Relaxed structures: I4/m Ga2Te5(121) on R-3m CuCrO2(01-12)

1 cell of Ga2Te5(121) on 2 of CuCrO2(01-12), with [1-11] along [2-201]; the film is strained by +1.5% and −0.3% in the plane and +0.2% along its normal. The learned potential PET-MAD placed the film on the substrate, for up to three pairs of terminations. DFT then relaxed up to 6 Å on each side of the interface, with the rest of the substrate held and the rest of the film rigid, and the same atoms of each slab alone.

The interface (32 Cr, 32 Cu, 14 Ga, 64 O and 35 Te atoms), relaxed in r2SCAN+rVV10:
177
Lattice="-2.947 5.9867 0 -8.7852 -5.9867 0 0 0 53.76" pbc="T T F"
O -7.521 -3.44 6.665
O -7.533 2.547 6.665
O -4.602 2.547 6.665
O -1.667 2.547 6.665
Cu -10.463 0.777 7.236
Cu -7.521 0.777 7.237
Cu -4.597 0.777 7.236
Cu -1.655 0.777 7.237
Cr -8.986 -2.417 7.253
Cr -6.054 -2.419 7.254
Cr -6.067 3.57 7.253
Cr -3.134 3.567 7.254
O -10.453 -1.053 7.622
O -7.519 -1.053 7.622
O -4.587 -1.053 7.622
O -1.653 -1.054 7.622
O -8.986 -2.674 9.174
O -6.053 -2.674 9.175
O -6.066 3.313 9.174
O -3.134 3.312 9.175
Cr -10.454 -1.438 9.613
Cr -7.521 -1.439 9.613
Cr -4.588 -1.438 9.613
Cr -4.602 4.548 9.613
Cu -8.979 -4.452 9.671
Cu -8.99 1.535 9.674
Cu -6.06 1.534 9.671
Cu -3.124 1.535 9.674
O -8.987 -0.243 10.152
O -6.054 -0.243 10.152
O -3.121 -0.243 10.152
O -3.135 5.744 10.152
O -10.455 -1.937 11.556
O -7.522 -1.937 11.556
O -4.589 -1.937 11.556
O -4.603 4.05 11.556
Cu -7.515 -3.699 12.083
Cr -8.988 -0.706 12.083
Cr -6.055 -0.706 12.083
Cr -3.122 -0.706 12.083
Cu -7.529 2.288 12.083
Cu -4.596 2.288 12.083
Cu -1.663 2.288 12.083
Cr -3.136 5.281 12.083
O -10.454 0.525 12.61
O -7.521 0.525 12.61
O -4.588 0.525 12.61
O -1.655 0.525 12.61
O -8.952 -1.197 14.007
O -6.019 -1.197 14.007
O -3.086 -1.197 14.007
O -3.1 4.79 14.007
Cu -8.945 -2.959 14.535
Cu -6.012 -2.959 14.535
Cr -10.418 0.034 14.535
Cr -7.485 0.034 14.535
Cr -4.552 0.034 14.535
Cr -1.619 0.034 14.535
Cu -6.026 3.027 14.535
Cu -3.093 3.027 14.535
O -8.938 -4.721 15.062
O -8.951 1.265 15.062
O -6.018 1.265 15.062
O -3.085 1.265 15.062
O -10.382 -0.457 16.459
O -7.449 -0.457 16.459
O -4.516 -0.457 16.459
O -1.583 -0.457 16.459
Cr -8.901 -5.213 16.986
Cu -10.375 -2.219 16.986
Cu -7.442 -2.22 16.986
Cu -4.509 -2.22 16.986
Cr -8.915 0.774 16.986
Cr -5.982 0.774 16.986
Cr -3.049 0.774 16.986
Cu -4.523 3.767 16.986
O -7.435 -3.982 17.514
O -7.449 2.005 17.514
O -4.516 2.005 17.514
O -1.582 2.005 17.514
O -8.865 -5.704 18.91
O -8.879 0.282 18.91
O -5.946 0.283 18.91
O -3.013 0.283 18.91
Cr -7.398 -4.473 19.438
Cu -8.872 -1.48 19.438
Cu -5.939 -1.48 19.438
Cu -3.006 -1.48 19.438
Cr -7.412 1.514 19.438
Cr -4.479 1.514 19.438
Cr -1.546 1.514 19.438
Cu -3.02 4.507 19.438
O -5.941 -3.243 19.949
O -8.869 -3.242 19.979
O -5.946 2.741 19.968
O -3.014 2.745 19.98
O -7.399 -4.947 21.364
O -7.404 1.031 21.357
O -4.45 1.038 21.364
O -1.535 1.041 21.37
Cr -8.861 -3.724 21.921
Cr -5.937 -3.718 21.87
Cu -10.341 -0.711 21.92
Cu -7.389 -0.728 21.908
Cu -4.454 -0.719 21.904
Cu -1.537 -0.715 21.927
Cr -5.927 2.247 21.898
Cr -2.999 2.264 21.913
O -10.322 -2.476 22.445
O -7.407 -2.494 22.437
O -4.455 -2.508 22.351
O -4.471 3.49 22.417
O -8.853 1.794 23.77
O -5.899 1.797 23.831
O -8.886 -4.158 23.859
O -2.967 1.85 23.871
Cu -8.803 -0.012 24.09
Cr -4.444 -2.876 24.233
Cu -5.903 -0.015 24.24
Cu -2.981 0.035 24.252
Cu -0.107 0.028 24.279
Cr -4.472 3.12 24.324
Cr -1.557 3.148 24.339
Cr -7.358 -2.969 24.382
O -5.893 -1.79 24.715
O -3.015 -1.734 24.71
O -3.014 4.277 24.824
O -8.806 -1.668 24.941
Ga -8.719 -0.52 26.619
Te -7.072 -4.138 26.943
Te -6.218 -0.14 27.321
Te -2.495 0.009 27.278
Te -5.844 2.666 27.478
Te -10.397 -2.028 27.972
Ga -8.823 -5.725 28.114
Ga -3.001 0.634 29.75
Te -4.582 2.817 30.021
Te -8.53 0.889 30.461
Te -8.955 -2.125 30.597
Te -0.542 0.865 30.683
Te -4.579 -1.073 31.047
Ga -6.088 1.047 31.378
Ga -9.038 1.577 32.959
Te -7.524 -2.208 33.256
Te -2.782 1.85 33.631
Te -3.199 -1.174 33.752
Te -6.553 1.796 33.863
Te -10.596 -0.14 34.245
Ga -9.087 -3.924 34.535
Ga -3.299 2.517 36.141
Te -4.732 4.719 36.439
Te -5.828 -3.196 36.814
Te -9.192 -0.233 36.935
Te -9.599 -3.25 37.046
Te -4.857 0.801 37.428
Ga -6.294 3.003 37.718
Ga -6.344 -2.529 39.324
Te -7.778 -0.327 39.621
Te -3.036 3.732 39.997
Te -3.453 0.707 40.117
Te -3.859 -2.31 40.229
Te -7.903 -4.245 40.611
Ga -9.34 -2.043 40.901
Ga -3.552 4.399 42.507
Te -2.069 0.585 42.822
Te -6.436 -4.306 43.245
Te -6.107 -1.347 43.22
Te -9.884 -1.387 43.394
Te -5.116 2.685 43.866
Ga -3.663 -1.054 44.176
Ga -6.605 -0.863 45.828
Te -8.111 1.36 45.981
Te -3.826 2.919 46.329
Ga -9.718 -0.669 46.367
Te -0.496 -0.282 46.521
Te -4.169 -0.462 46.636
Te -8.164 -2.552 47.067

The strained slab of I4/m Ga2Te5(121) alone (14 Ga and 35 Te atoms), relaxed in r2SCAN+rVV10:
49
Lattice="-2.947 5.9867 0 -8.7852 -5.9867 0 0 0 33.6" pbc="T T F"
Te -7.26 -3.949 6.669
Te -2.483 0.003 7.092
Te -6.152 -0.177 7.225
Ga -8.663 0.152 7.358
Te -5.752 2.61 7.423
Te -10.276 -1.866 7.748
Ga -8.824 -5.629 7.907
Ga -2.971 0.578 9.557
Te -4.488 2.803 9.888
Te -8.471 0.896 10.338
Te -8.974 -2.172 10.456
Te -0.525 0.874 10.512
Te -4.554 -1.087 10.905
Ga -6.02 1.062 11.241
Ga -9.046 1.575 12.818
Te -7.532 -2.21 13.115
Te -2.79 1.849 13.49
Te -3.207 -1.175 13.611
Te -6.561 1.794 13.722
Te -10.604 -0.141 14.104
Ga -9.094 -3.925 14.394
Ga -3.306 2.516 16
Te -4.74 4.717 16.298
Te -5.836 -3.197 16.673
Te -9.2 -0.235 16.794
Te -9.606 -3.252 16.905
Te -4.865 0.8 17.287
Ga -6.302 3.002 17.577
Ga -6.352 -2.53 19.183
Te -7.786 -0.329 19.48
Te -3.043 3.73 19.856
Te -3.46 0.706 19.977
Te -3.867 -2.311 20.087
Te -7.91 -4.247 20.47
Ga -9.348 -2.044 20.76
Ga -3.56 4.397 22.366
Te -2.077 0.584 22.681
Te -6.444 -4.307 23.104
Te -6.115 -1.349 23.079
Te -9.892 -1.388 23.253
Te -5.123 2.684 23.725
Ga -3.671 -1.055 24.035
Ga -6.613 -0.864 25.687
Te -8.119 1.358 25.84
Ga -9.726 -0.671 26.226
Te -3.834 2.917 26.188
Te -0.504 -0.283 26.381
Te -4.177 -0.463 26.494
Te -8.172 -2.554 26.926
